Relaxed structures from a DFT study of these cases:
- a 2-atom Cu cluster on monolayer 1T-HfS2
- a single Cu adatom on monolayer 1T-HfS2
- a 3-atom Cu cluster on monolayer 1T-HfS2
- a 4-atom Cu cluster on monolayer 1T-HfS2
- a 5-atom Cu cluster on monolayer 1T-HfS2
- a 6-atom Cu cluster on monolayer 1T-HfS2

They can include metastable forms and reference structures, such as a clean host or a free molecule. Learned potentials proposed many of the starting structures, and made any amorphous part.

A slab (Cu3Hf16S32), relaxed in rev-vdW-DF2:
51
Lattice="14.5171 0 0 7.2586 12.5722 0 0 0 21.3752" pbc="T T F"
S 14.476 2.103 1.92
S 5.465 5.236 1.941
S 16.298 5.284 1.905
S 18.125 8.426 1.947
S 19.919 11.52 1.946
S 3.666 2.066 1.963
S 7.263 2.076 2.02
S 10.879 2.092 2.016
S 9.095 5.223 2.008
S 12.718 5.226 2.037
S 7.265 8.379 1.964
S 10.91 8.367 2.009
S 14.512 8.394 2.016
S 9.105 11.508 1.951
S 12.71 11.521 2.019
S 16.313 11.529 2.017
Hf 16.327 3.169 3.23
Hf 18.149 6.332 3.337
Hf 7.235 12.533 3.33
Hf 5.46 3.178 3.406
Hf 7.27 6.295 3.425
Hf 5.448 9.425 3.418
Hf 9.072 9.419 3.419
Hf 10.883 -0.001 3.476
Hf 9.071 3.14 3.48
Hf 12.681 3.118 3.46
Hf 10.89 6.279 3.475
Hf 14.514 6.323 3.456
Hf 12.698 9.431 3.476
Hf 16.331 9.434 3.476
Hf 14.531 12.546 3.47
Hf 10.881 12.558 3.455
S 1.741 1.047 4.823
S 3.617 4.244 4.811
S 9.077 1.042 4.931
S 12.738 1.019 4.881
S 7.236 4.202 4.899
S 10.899 4.177 4.929
S 14.572 4.163 4.915
S 5.428 7.328 4.852
S 9.061 7.339 4.899
S 12.715 7.328 4.93
S 16.365 7.312 4.886
S 7.255 10.491 4.852
S 10.866 10.483 4.912
S 14.519 10.469 4.937
S 18.166 10.464 4.902
S 5.458 1.065 4.964
Cu 3.602 1.572 6.089
Cu 16.363 3.296 6.081
Cu 2.86 2.568 8.079

A slab (Cu3Hf16S32), relaxed in PBEsol:
51
Lattice="14.3895 0 0 7.1948 12.4617 0 0 0 21.1873" pbc="T T F"
S 14.418 2.093 1.901
S 8.97 5.165 1.938
S 12.619 5.209 1.901
S 7.186 8.303 1.937
S 10.804 8.333 1.916
S 9.022 11.421 1.916
S 19.75 11.417 1.94
S 3.612 2.074 1.968
S 7.203 2.08 1.987
S 10.758 2.057 1.972
S 5.38 5.182 1.974
S 16.175 5.185 1.996
S 14.394 8.322 1.968
S 17.97 8.299 1.975
S 12.603 11.43 1.966
S 16.195 11.429 1.988
Hf 12.601 3.122 3.261
Hf 10.781 6.265 3.311
Hf 7.219 12.435 3.311
Hf 1.834 3.092 3.404
Hf 5.402 3.115 3.434
Hf 8.984 3.129 3.438
Hf 7.187 6.236 3.392
Hf 17.985 6.23 3.435
Hf 14.387 6.273 3.405
Hf 5.396 9.337 3.393
Hf 8.986 9.342 3.382
Hf 12.59 9.351 3.425
Hf 16.191 9.351 3.435
Hf 17.994 12.447 3.439
Hf 10.796 12.458 3.425
Hf 14.372 12.452 3.408
S 1.77 1.02 4.836
S 12.661 1.028 4.838
S 10.818 4.22 4.837
S 9.01 7.266 4.817
S 12.56 7.254 4.837
S 7.201 10.4 4.817
S 5.389 1.031 4.875
S 3.59 4.143 4.879
S 14.381 4.149 4.888
S 7.204 4.166 4.878
S 5.406 7.275 4.861
S 16.175 7.268 4.88
S 10.775 10.375 4.853
S 14.379 10.382 4.875
S 18.002 10.386 4.88
S 8.944 1.01 4.952
Cu 10.721 2.042 5.714
Cu 12.773 3.21 6.068
Cu 11.514 2.495 7.879

A slab (Cu3Hf16S32), relaxed in rev-vdW-DF2:
51
Lattice="14.5171 0 0 7.2586 12.5722 0 0 0 21.3752" pbc="T T F"
S 14.546 2.112 1.928
S 12.732 5.256 1.929
S 10.902 8.415 1.946
S 9.109 11.52 1.946
S 3.643 2.089 2
S 7.259 2.094 2.01
S 10.859 2.079 1.988
S 5.425 5.228 2.003
S 9.047 5.22 1.954
S 16.317 5.231 2.027
S 7.252 8.378 1.964
S 14.519 8.396 2.001
S 18.128 8.371 2.003
S 12.713 11.53 2.002
S 16.331 11.526 2.01
S 19.931 11.512 1.955
Hf 12.713 3.149 3.295
Hf 10.876 6.324 3.335
Hf 7.286 12.543 3.335
Hf 1.851 3.118 3.438
Hf 9.064 3.159 3.448
Hf 7.25 6.291 3.422
Hf 14.513 6.33 3.439
Hf 5.444 9.419 3.422
Hf 9.065 9.424 3.419
Hf 14.498 12.561 3.442
Hf 18.155 12.556 3.449
Hf 5.45 3.144 3.469
Hf 18.143 6.284 3.47
Hf 12.702 9.434 3.468
Hf 16.336 9.434 3.47
Hf 10.892 12.57 3.468
S 1.782 1.029 4.876
S 5.441 1.042 4.916
S 12.765 1.029 4.851
S 3.621 4.179 4.918
S 7.274 4.201 4.909
S 14.503 4.182 4.922
S 10.903 4.254 4.85
S 5.455 7.34 4.896
S 9.089 7.328 4.853
S 12.669 7.315 4.876
S 16.317 7.333 4.918
S 7.262 10.494 4.853
S 10.87 10.466 4.897
S 14.511 10.477 4.917
S 18.163 10.486 4.91
S 9.041 1.029 4.973
Cu 10.81 2.058 5.869
Cu 12.904 3.246 6.187
Cu 11.647 2.53 8.037

A slab (Cu4Hf16S32), relaxed in r2SCAN+rVV10:
52
Lattice="14.534 0 0 7.267 12.5868 0 0 0 21.4" pbc="T T F"
S 9.129 5.263 1.942
S 7.323 8.426 1.95
S 18.165 8.406 1.928
S 20.03 11.617 1.947
S 3.615 2.093 2.042
S 7.258 2.1 1.957
S 10.98 2.106 1.952
S 5.448 5.238 1.969
S 12.745 5.243 2.036
S 16.327 5.206 2.028
S 14.514 8.379 2.017
S 12.693 11.528 2.025
S 16.355 11.546 1.962
S 14.568 2.108 2.058
S 10.88 8.391 2.058
S 9.099 11.539 2.056
Hf 9.155 3.084 3.317
Hf 7.292 6.307 3.26
Hf 18.103 6.324 3.327
Hf 19.976 9.54 3.308
Hf 10.898 0 3.42
Hf 5.437 3.104 3.392
Hf 16.332 9.459 3.408
Hf 14.537 12.568 3.415
Hf 14.535 0.005 3.505
Hf 12.726 3.142 3.503
Hf 16.317 3.11 3.51
Hf 10.932 6.265 3.455
Hf 14.518 6.303 3.49
Hf 12.703 9.43 3.472
Hf 9.074 9.472 3.497
Hf 10.902 12.567 3.497
S 9.079 1.054 4.838
S 7.341 4.138 4.823
S 5.408 7.427 4.77
S 18.174 10.48 4.83
S 12.682 1.028 4.913
S 5.467 1.067 4.895
S 3.65 4.242 4.947
S 10.85 4.164 4.884
S 14.526 4.192 4.944
S 9.033 7.285 4.949
S 12.694 7.324 4.934
S 16.382 7.348 4.872
S 7.201 10.461 4.896
S 10.885 10.475 4.946
S 14.538 10.49 4.88
S 1.81 1.04 4.958
Cu 5.532 4.591 6.098
Cu 7.618 6.002 6.147
Cu 5.5 6.892 6.848
Cu 6.502 5.329 8.175

A slab (Cu4Hf16S32, net moment 0.6 μB), relaxed in r2SCAN+rVV10:
52
Lattice="14.534 0 0 7.267 12.5868 0 0 0 21.4" pbc="T T F"
S 3.635 2.103 2.038
S 7.253 2.107 2.001
S 10.9 2.097 1.987
S 14.548 2.105 2.003
S 5.442 5.249 2.004
S 9.074 5.245 1.994
S 12.727 5.247 1.996
S 16.359 5.251 2.006
S 7.245 8.382 1.982
S 10.9 8.387 1.984
S 14.558 8.381 1.98
S 18.165 8.388 2.007
S 9.094 11.546 1.992
S 12.71 11.544 1.99
S 16.364 11.517 1.97
S 19.971 11.52 1.971
Hf 10.897 0.001 3.436
Hf 9.092 3.148 3.43
Hf 12.71 3.149 3.429
Hf 5.476 3.189 3.427
Hf 16.325 3.191 3.428
Hf 7.271 6.297 3.446
Hf 10.902 6.292 3.42
Hf 18.166 6.329 3.441
Hf 9.054 9.414 3.392
Hf 12.75 9.414 3.394
Hf 10.903 12.567 3.39
Hf 14.586 12.56 3.379
Hf 21.747 12.56 3.381
Hf 14.529 6.3 3.453
Hf 16.351 9.435 3.464
Hf 19.977 9.434 3.459
S 9.083 1.043 4.866
S 12.719 1.044 4.864
S 7.272 4.195 4.893
S 10.902 4.196 4.871
S 14.529 4.192 4.895
S 5.457 7.344 4.895
S 16.345 7.342 4.9
S 9.09 7.351 4.872
S 12.709 7.353 4.877
S 10.901 10.445 4.877
S 7.279 10.493 4.864
S 14.519 10.496 4.868
S 18.169 10.497 4.891
S 1.716 1.032 4.952
S 5.556 1.034 4.952
S 3.633 4.267 4.967
Cu 3.636 2.14 5.495
Cu 2.459 0.507 6.981
Cu 4.796 0.494 6.969
Cu 10.882 11.087 6.967

A slab (Cu4Hf16S32), relaxed in r2SCAN+rVV10:
52
Lattice="14.534 0 0 7.267 12.5868 0 0 0 21.4" pbc="T T F"
S 7.268 2.044 1.874
S 5.39 5.298 1.867
S 9.144 5.296 1.867
S 7.265 8.492 1.924
S 3.559 2.079 1.974
S 10.975 2.078 1.974
S 10.91 8.393 2.016
S 18.158 8.396 2.021
S 12.707 11.515 1.996
S 16.364 11.513 1.997
S 20.013 11.549 2.017
S 9.052 11.55 2.016
S 14.533 2.104 2.099
S 12.723 5.212 2.103
S 16.345 5.213 2.105
S 14.536 8.357 2.065
Hf 5.432 3.185 3.169
Hf 9.1 3.18 3.171
Hf 7.264 6.378 3.241
Hf 10.857 12.542 3.412
Hf 14.537 12.542 3.391
Hf 18.208 12.541 3.418
Hf 1.803 3.124 3.543
Hf 12.723 3.121 3.541
Hf 10.894 6.326 3.458
Hf 14.534 6.282 3.538
Hf 18.172 6.331 3.467
Hf 9.081 9.442 3.455
Hf 12.716 9.428 3.472
Hf 16.357 9.43 3.481
Hf 19.983 9.445 3.461
Hf 21.797 12.582 3.529
S 7.266 4.284 4.66
S 5.511 7.316 4.844
S 9.025 7.318 4.839
S 1.854 1.019 4.946
S 5.432 1.078 4.85
S 9.105 1.077 4.855
S 3.762 4.165 4.93
S 10.773 4.166 4.931
S 12.687 7.345 4.938
S 16.381 7.343 4.945
S 7.27 10.464 4.923
S 10.895 10.495 4.901
S 14.532 10.521 4.908
S 18.175 10.494 4.912
S 12.685 1.02 4.951
S 14.535 4.178 4.99
Cu 5.66 3.207 5.967
Cu 8.877 3.211 5.971
Cu 7.269 1.359 6.105
Cu 7.268 2.977 7.782

A slab (Cu4Hf16S32), relaxed in PBEsol:
52
Lattice="14.3895 0 0 7.1948 12.4617 0 0 0 21.1873" pbc="T T F"
S 10.792 2.074 1.925
S 8.982 5.194 1.931
S 12.601 5.193 1.93
S 7.182 8.306 1.933
S 14.4 8.308 1.931
S 17.988 8.305 1.947
S 16.194 11.409 1.919
S 19.779 11.408 1.919
S 3.598 2.065 2.028
S 7.17 2.08 1.963
S 14.415 2.08 1.963
S 5.386 5.188 1.954
S 16.201 5.188 1.952
S 10.793 8.322 1.952
S 9.019 11.433 1.981
S 12.567 11.432 1.982
Hf 10.791 0.001 3.39
Hf 9.004 3.117 3.377
Hf 12.581 3.118 3.378
Hf 5.424 3.162 3.407
Hf 16.16 3.162 3.407
Hf 7.199 6.236 3.395
Hf 10.793 6.229 3.363
Hf 14.385 6.237 3.392
Hf 17.986 6.268 3.394
Hf 8.959 9.315 3.383
Hf 12.625 9.316 3.387
Hf 16.193 9.341 3.411
Hf 19.78 9.342 3.413
Hf 10.793 12.436 3.413
Hf 14.443 12.433 3.356
Hf 21.53 12.433 3.354
S 9.002 1.04 4.833
S 12.583 1.04 4.832
S 10.792 4.157 4.827
S 8.999 7.258 4.843
S 12.586 7.256 4.843
S 7.194 10.386 4.845
S 14.391 10.385 4.847
S 7.212 4.161 4.86
S 14.372 4.162 4.858
S 3.597 4.251 4.947
S 5.404 7.271 4.855
S 16.179 7.271 4.854
S 10.791 10.316 4.891
S 17.986 10.393 4.852
S 1.662 1.033 4.961
S 5.533 1.034 4.963
Cu 3.597 2.122 5.415
Cu 10.78 10.997 6.946
Cu 2.426 0.538 6.959
Cu 4.76 0.529 6.954

A slab (Cu4Hf16S32), relaxed in rev-vdW-DF2:
52
Lattice="14.5171 0 0 7.2586 12.5722 0 0 0 21.3752" pbc="T T F"
S 16.348 11.507 1.946
S 19.945 11.505 1.947
S 3.63 2.102 2.034
S 7.243 2.106 1.988
S 10.888 2.095 1.968
S 14.533 2.107 1.988
S 5.438 5.239 1.985
S 9.064 5.24 1.977
S 12.712 5.239 1.977
S 16.338 5.239 1.985
S 7.242 8.373 1.963
S 10.889 8.383 1.977
S 14.533 8.374 1.964
S 18.148 8.381 1.978
S 9.086 11.528 1.978
S 12.691 11.527 1.979
Hf 10.887 0.002 3.433
Hf 9.083 3.144 3.425
Hf 12.692 3.145 3.426
Hf 5.471 3.187 3.431
Hf 16.304 3.188 3.432
Hf 7.264 6.291 3.442
Hf 10.888 6.285 3.415
Hf 14.512 6.292 3.443
Hf 18.146 6.328 3.423
Hf 9.041 9.401 3.4
Hf 12.735 9.402 3.405
Hf 14.573 12.542 3.369
Hf 21.718 12.542 3.368
Hf 10.888 12.551 3.394
Hf 5.44 9.424 3.453
Hf 16.335 9.424 3.45
S 9.072 1.041 4.872
S 12.704 1.041 4.872
S 7.266 4.191 4.905
S 10.887 4.193 4.88
S 14.509 4.191 4.905
S 5.448 7.337 4.898
S 9.078 7.336 4.887
S 12.698 7.335 4.888
S 16.327 7.337 4.899
S 10.886 10.437 4.896
S 7.265 10.483 4.873
S 14.513 10.482 4.875
S 18.146 10.483 4.895
S 1.701 1.02 4.963
S 5.558 1.021 4.963
S 3.629 4.285 4.975
Cu 3.629 2.147 5.505
Cu 2.44 0.528 7.034
Cu 4.811 0.52 7.027
Cu 10.878 11.067 7.016

A slab (Cu4Hf16S32), relaxed in PBEsol:
52
Lattice="14.3895 0 0 7.1948 12.4617 0 0 0 21.1873" pbc="T T F"
S 5.333 5.237 1.827
S 9.059 5.237 1.829
S 7.195 2.016 1.863
S 3.525 2.062 1.936
S 10.865 2.063 1.934
S 7.197 8.407 1.862
S 10.808 8.31 1.969
S 14.388 8.272 2.02
S 17.972 8.31 1.964
S 8.965 11.437 1.957
S 12.591 11.405 1.965
S 16.187 11.406 1.961
S 19.815 11.438 1.953
S 14.39 2.089 2.051
S 12.599 5.16 2.062
S 16.18 5.159 2.061
Hf 5.379 3.151 3.158
Hf 9.011 3.15 3.159
Hf 7.194 6.315 3.196
Hf 10.789 6.266 3.425
Hf 17.99 6.268 3.423
Hf 12.588 9.338 3.442
Hf 16.192 9.339 3.437
Hf 8.993 9.351 3.406
Hf 19.785 9.352 3.402
Hf 10.751 12.417 3.374
Hf 14.39 12.421 3.396
Hf 18.028 12.417 3.371
Hf 1.788 3.091 3.511
Hf 12.601 3.09 3.511
Hf 14.39 6.221 3.507
Hf 7.194 12.457 3.478
S 7.194 4.258 4.654
S 5.458 7.249 4.802
S 8.929 7.248 4.804
S 1.827 1.002 4.915
S 12.561 1.002 4.915
S 5.345 1.058 4.851
S 9.045 1.058 4.851
S 3.714 4.134 4.914
S 10.675 4.132 4.915
S 12.558 7.271 4.916
S 16.221 7.273 4.913
S 7.193 10.355 4.879
S 10.778 10.386 4.872
S 14.391 10.403 4.893
S 18 10.385 4.868
S 14.389 4.136 4.966
Cu 5.585 3.183 5.918
Cu 8.805 3.183 5.919
Cu 7.195 1.333 6.027
Cu 7.194 2.943 7.724

A slab (Cu4Hf16S32), relaxed in rev-vdW-DF2:
52
Lattice="14.5171 0 0 7.2586 12.5722 0 0 0 21.3752" pbc="T T F"
S 7.259 2.043 1.877
S 5.385 5.286 1.858
S 9.133 5.285 1.858
S 7.26 8.482 1.905
S 3.56 2.078 1.96
S 10.958 2.079 1.959
S 14.517 8.348 2.043
S 10.897 8.387 1.998
S 18.138 8.386 1.997
S 9.041 11.534 1.992
S 12.695 11.504 1.982
S 16.339 11.505 1.98
S 19.994 11.536 1.991
S 14.517 2.099 2.075
S 12.709 5.208 2.083
S 16.325 5.208 2.083
Hf 5.426 3.179 3.187
Hf 9.091 3.177 3.188
Hf 7.258 6.372 3.237
Hf 10.841 12.525 3.404
Hf 14.517 12.531 3.401
Hf 18.191 12.525 3.403
Hf 1.8 3.118 3.533
Hf 12.714 3.117 3.533
Hf 10.884 6.323 3.454
Hf 14.516 6.276 3.531
Hf 18.149 6.324 3.455
Hf 9.072 9.433 3.453
Hf 12.7 9.42 3.469
Hf 16.336 9.421 3.468
Hf 19.961 9.434 3.451
Hf 7.257 12.567 3.522
S 7.259 4.286 4.682
S 5.503 7.31 4.849
S 9.014 7.309 4.849
S 5.41 1.067 4.867
S 9.107 1.066 4.867
S 3.741 4.168 4.941
S 10.776 4.168 4.941
S 12.672 7.336 4.948
S 16.361 7.337 4.947
S 7.258 10.449 4.929
S 10.881 10.481 4.911
S 14.518 10.503 4.918
S 18.154 10.48 4.911
S 1.848 1.018 4.954
S 12.669 1.017 4.954
S 14.517 4.173 4.994
Cu 5.632 3.218 6.012
Cu 8.886 3.219 6.013
Cu 7.259 1.344 6.132
Cu 7.259 2.967 7.851

A slab (Cu5Hf16S32, net moment 0.9 μB), relaxed in r2SCAN+rVV10:
53
Lattice="14.534 0 0 7.267 12.5868 0 0 0 21.4" pbc="T T F"
S 7.265 2.03 1.856
S 3.55 2.051 1.913
S 5.397 5.264 1.859
S 9.145 5.265 1.893
S 10.956 2.053 1.978
S 14.548 2.075 2.003
S 12.755 5.258 1.988
S 16.349 5.253 2.005
S 10.932 8.412 2.006
S 7.269 8.464 1.977
S 9.069 11.548 1.994
S 12.726 11.523 2.008
S 14.577 8.417 2.057
S 18.204 8.428 2.093
S 19.977 11.54 2.097
S 16.396 11.557 2.102
Hf 5.365 3.094 3.245
Hf 9.036 3.094 3.186
Hf 7.224 6.298 3.178
Hf 1.822 3.129 3.428
Hf 12.768 3.105 3.391
Hf 10.912 6.314 3.382
Hf 14.567 6.313 3.433
Hf 18.145 6.281 3.436
Hf 9.092 9.505 3.427
Hf 5.468 9.468 3.543
Hf 12.72 9.47 3.456
Hf 16.369 9.453 3.538
Hf 7.271 12.579 3.516
Hf 10.883 12.58 3.455
Hf 14.497 12.571 3.453
Hf 10.931 0.004 3.553
S 7.173 4.152 4.65
S 5.43 1.103 4.843
S 3.671 4.169 4.821
S 1.827 1.058 4.911
S 9.025 1.164 4.943
S 10.836 4.118 4.931
S 5.522 7.243 4.935
S 9.044 7.332 4.87
S 16.358 7.304 4.936
S 10.885 10.494 4.902
S 14.513 10.517 4.932
S 12.729 1.101 4.957
S 14.594 4.147 4.973
S 12.683 7.398 4.981
S 7.301 10.476 4.956
S 18.179 10.495 4.989
Cu 12.717 5.23 5.36
Cu 8.829 3.266 6.016
Cu 7.258 6.074 5.994
Cu 9.644 5.586 6.15
Cu 8.224 4.779 7.804

A slab (Cu5Hf16S32, net moment 0.9 μB), relaxed in r2SCAN+rVV10:
53
Lattice="14.534 0 0 7.267 12.5868 0 0 0 21.4" pbc="T T F"
S 3.705 2.115 1.921
S 14.474 2.121 1.881
S 16.347 5.316 1.935
S 9.102 11.476 1.914
S 19.907 11.489 1.908
S 7.298 2.107 1.995
S 10.895 2.11 2.006
S 5.475 5.26 1.988
S 7.287 8.388 1.999
S 18.15 8.414 1.991
S 12.77 11.508 1.976
S 16.356 11.52 1.999
S 9.117 5.262 2.058
S 12.744 5.268 2.095
S 10.931 8.399 2.095
S 14.537 8.396 2.067
Hf 16.314 3.166 3.174
Hf 21.718 12.535 3.234
Hf 10.89 12.547 3.251
Hf 12.681 3.129 3.449
Hf 5.482 3.186 3.4
Hf 18.171 6.348 3.405
Hf 19.972 9.423 3.447
Hf 14.591 12.576 3.4
Hf 18.151 12.584 3.441
Hf 9.087 3.146 3.465
Hf 7.265 6.299 3.467
Hf 10.911 6.293 3.536
Hf 14.55 6.315 3.525
Hf 9.04 9.409 3.453
Hf 12.742 9.406 3.497
Hf 16.364 9.434 3.483
S 1.725 1.017 4.675
S 12.76 1.008 4.822
S 7.246 10.548 4.825
S 9.076 1.027 4.909
S 5.477 1.118 4.948
S 14.611 4.114 4.926
S 3.57 4.214 4.852
S 7.249 4.187 4.907
S 10.913 4.163 4.934
S 5.432 7.342 4.901
S 16.382 7.328 4.924
S 9.063 7.359 4.933
S 18.183 10.501 4.897
S 12.731 7.353 4.985
S 14.611 10.454 5.02
S 10.769 10.58 5.067
Cu 12.739 11.539 5.373
Cu 1.809 2.944 5.989
Cu 3.289 0.184 6.124
Cu 4.195 2.481 6.146
Cu 2.796 1.762 7.878

A slab (Cu5Hf16S32), relaxed in r2SCAN+rVV10:
53
Lattice="14.534 0 0 7.267 12.5868 0 0 0 21.4" pbc="T T F"
S 3.631 2.109 1.987
S 7.279 2.096 1.996
S 10.919 2.087 2.029
S 14.53 2.1 2.023
S 5.45 5.245 1.989
S 9.09 5.235 1.998
S 12.72 5.235 1.984
S 16.353 5.241 1.974
S 7.255 8.388 1.988
S 10.9 8.388 1.969
S 14.532 8.391 1.968
S 18.172 8.391 1.973
S 9.07 11.546 1.997
S 12.72 11.54 1.967
S 16.359 11.538 1.984
S 19.98 11.541 2.027
Hf 0.001 0.002 3.426
Hf 5.453 3.146 3.422
Hf 9.082 3.147 3.446
Hf 1.835 3.165 3.416
Hf 12.717 3.191 3.421
Hf 3.634 6.292 3.424
Hf 7.267 6.29 3.424
Hf 10.898 6.302 3.436
Hf 14.544 6.314 3.405
Hf 5.444 9.414 3.415
Hf 9.099 9.432 3.392
Hf 12.711 9.444 3.431
Hf 16.336 9.417 3.404
Hf 10.916 12.578 3.392
Hf 14.524 12.585 3.435
Hf 18.126 12.566 3.421
S 5.448 1.047 4.864
S 9.081 1.039 4.885
S 3.634 4.194 4.878
S 7.266 4.197 4.873
S 10.909 4.202 4.886
S 14.554 4.288 4.941
S 5.451 7.345 4.878
S 9.084 7.346 4.864
S 12.722 7.349 4.861
S 16.354 7.341 4.862
S 18.098 10.426 4.938
S 10.895 10.493 4.853
S 14.533 10.482 4.86
S 1.895 1.026 4.956
S 7.325 10.437 4.957
S 12.626 1.101 5.063
Cu 14.566 2.198 5.557
Cu 19.913 11.461 5.563
Cu 13.42 0.645 7.136
Cu 1.21 0.669 7.074
Cu 7.288 11.202 7.082

A slab (Cu5Hf16S32), relaxed in r2SCAN+rVV10:
53
Lattice="14.534 0 0 7.267 12.5868 0 0 0 21.4" pbc="T T F"
S 3.548 2.045 1.899
S 7.258 2.022 1.859
S 5.383 5.271 1.863
S 9.138 5.264 1.893
S 10.946 2.048 1.977
S 14.534 2.065 1.996
S 12.738 5.252 2.008
S 16.342 5.252 2
S 10.915 8.403 2.005
S 7.252 8.464 1.975
S 9.06 11.549 2.006
S 12.721 11.525 1.999
S 14.563 8.414 2.051
S 18.192 8.417 2.101
S 19.972 11.537 2.096
S 16.383 11.551 2.102
Hf 5.372 3.099 3.237
Hf 9.039 3.1 3.194
Hf 7.23 6.295 3.179
Hf 1.827 3.127 3.416
Hf 12.77 3.104 3.394
Hf 10.912 6.319 3.402
Hf 14.572 6.316 3.431
Hf 18.146 6.271 3.449
Hf 9.096 9.499 3.424
Hf 10.891 12.582 3.448
Hf 10.927 0.006 3.549
Hf 5.467 9.467 3.539
Hf 12.718 9.472 3.45
Hf 16.363 9.456 3.538
Hf 7.273 12.584 3.514
Hf 14.499 12.573 3.459
S 7.175 4.156 4.661
S 5.437 1.111 4.834
S 3.68 4.157 4.822
S 1.838 1.063 4.906
S 9.039 1.165 4.944
S 10.847 4.114 4.938
S 5.53 7.251 4.932
S 9.043 7.341 4.875
S 16.365 7.314 4.931
S 10.894 10.496 4.902
S 14.52 10.516 4.934
S 12.735 1.096 4.952
S 14.608 4.157 4.969
S 12.707 7.404 4.986
S 7.306 10.479 4.95
S 18.185 10.498 4.992
Cu 12.73 5.233 5.359
Cu 8.837 3.269 6.015
Cu 7.266 6.08 5.989
Cu 9.655 5.593 6.144
Cu 8.239 4.792 7.811

A slab (Cu5Hf16S32), relaxed in r2SCAN+rVV10:
53
Lattice="14.534 0 0 7.267 12.5868 0 0 0 21.4" pbc="T T F"
S 7.286 2.049 1.91
S 5.399 5.287 1.872
S 9.149 5.26 1.9
S 7.27 8.485 1.909
S 3.564 2.077 1.961
S 10.956 2.089 2.004
S 10.913 8.385 1.996
S 18.154 8.397 2.007
S 12.705 11.518 1.984
S 16.359 11.518 1.992
S 9.059 11.552 1.986
S 20.005 11.554 1.995
S 14.532 2.107 2.075
S 12.723 5.219 2.088
S 16.342 5.213 2.096
S 14.533 8.358 2.052
Hf 5.432 3.171 3.174
Hf 7.277 6.381 3.235
Hf 9.096 3.176 3.263
Hf 10.895 6.344 3.449
Hf 18.171 6.332 3.447
Hf 9.088 9.447 3.437
Hf 19.987 9.45 3.439
Hf 10.855 12.546 3.411
Hf 14.515 12.537 3.389
Hf 18.206 12.532 3.402
Hf 1.808 3.12 3.53
Hf 12.761 3.143 3.505
Hf 14.531 6.288 3.531
Hf 12.714 9.43 3.463
Hf 16.35 9.434 3.467
Hf 7.281 12.572 3.485
S 7.243 4.296 4.688
S 5.509 7.323 4.824
S 9.021 7.327 4.832
S 1.845 1.022 4.932
S 9.042 0.975 4.947
S 5.416 1.089 4.856
S 3.745 4.172 4.925
S 12.692 7.347 4.934
S 16.384 7.345 4.931
S 7.268 10.464 4.898
S 10.892 10.493 4.893
S 14.532 10.508 4.902
S 18.181 10.494 4.901
S 12.773 0.984 5.022
S 14.535 4.179 4.986
S 10.76 4.264 5.056
Cu 10.909 2.082 5.39
Cu 5.614 3.242 5.987
Cu 7.23 1.419 6.147
Cu 8.763 3.362 6.123
Cu 7.153 2.992 7.866

A slab (Cu5Hf16S32), relaxed in PBEsol:
53
Lattice="14.3895 0 0 7.1948 12.4617 0 0 0 21.1873" pbc="T T F"
S 3.585 2.086 1.947
S 7.206 2.076 1.94
S 5.395 5.193 1.932
S 9 5.183 1.94
S 12.596 5.178 1.934
S 16.19 5.185 1.926
S 7.181 8.313 1.947
S 10.793 8.305 1.911
S 14.388 8.309 1.906
S 17.994 8.311 1.926
S 12.594 11.424 1.911
S 16.203 11.426 1.934
S 10.817 2.062 1.989
S 14.383 2.066 2.009
S 8.962 11.442 1.976
S 19.791 11.435 2.01
Hf 1.823 3.148 3.39
Hf 5.401 3.117 3.376
Hf 8.989 3.118 3.4
Hf 12.584 3.17 3.396
Hf 3.601 6.229 3.383
Hf 7.196 6.226 3.377
Hf 10.79 6.237 3.389
Hf 14.4 6.258 3.363
Hf 5.38 9.309 3.39
Hf 9.028 9.323 3.354
Hf 12.592 9.346 3.389
Hf 16.17 9.324 3.363
Hf 10.829 12.443 3.354
Hf 17.936 12.441 3.397
Hf 7.198 12.46 3.426
Hf 14.383 12.46 3.39
S 5.401 1.037 4.831
S 7.192 4.155 4.84
S 8.997 7.266 4.831
S 12.594 7.276 4.826
S 16.191 7.268 4.828
S 10.796 10.382 4.825
S 14.386 10.379 4.826
S 8.977 1.033 4.856
S 3.607 4.159 4.851
S 10.789 4.171 4.856
S 14.409 4.27 4.926
S 5.397 7.258 4.851
S 17.896 10.31 4.926
S 1.91 1.018 4.954
S 7.268 10.299 4.954
S 12.446 1.122 5.084
Cu 14.418 2.159 5.442
Cu 19.729 11.358 5.442
Cu 1.226 0.647 7.022
Cu 7.248 11.077 7.022
Cu 13.288 0.636 7.097

A slab (Cu5Hf16S32), relaxed in rev-vdW-DF2:
53
Lattice="14.5171 0 0 7.2586 12.5722 0 0 0 21.3752" pbc="T T F"
S 10.889 8.374 1.94
S 14.512 8.384 1.93
S 12.71 11.527 1.94
S 3.625 2.111 1.975
S 7.27 2.096 1.982
S 10.907 2.085 2.016
S 14.512 2.094 2.025
S 5.445 5.238 1.974
S 9.079 5.228 1.981
S 12.702 5.228 1.961
S 16.339 5.23 1.954
S 7.243 8.378 1.975
S 18.157 8.379 1.954
S 9.052 11.537 1.984
S 16.34 11.531 1.961
S 19.96 11.529 2.026
Hf 0.001 0 3.441
Hf 5.447 3.144 3.423
Hf 9.07 3.145 3.445
Hf 1.835 3.165 3.422
Hf 12.7 3.195 3.419
Hf 3.633 6.283 3.422
Hf 7.26 6.282 3.423
Hf 10.883 6.295 3.431
Hf 14.53 6.314 3.384
Hf 5.435 9.399 3.422
Hf 9.098 9.415 3.379
Hf 12.697 9.432 3.42
Hf 16.313 9.403 3.383
Hf 18.099 12.548 3.419
Hf 10.912 12.558 3.379
Hf 14.506 12.571 3.431
S 5.441 1.041 4.872
S 9.067 1.036 4.896
S 3.631 4.191 4.894
S 7.257 4.192 4.888
S 10.895 4.202 4.897
S 14.535 4.308 4.95
S 5.445 7.332 4.894
S 9.077 7.339 4.872
S 12.71 7.341 4.859
S 16.331 7.335 4.861
S 18.054 10.402 4.949
S 10.887 10.477 4.856
S 14.514 10.466 4.859
S 1.907 1.015 4.97
S 7.333 10.415 4.97
S 12.592 1.111 5.081
Cu 14.554 2.204 5.57
Cu 19.884 11.438 5.574
Cu 1.235 0.669 7.125
Cu 7.294 11.165 7.129
Cu 13.392 0.65 7.197
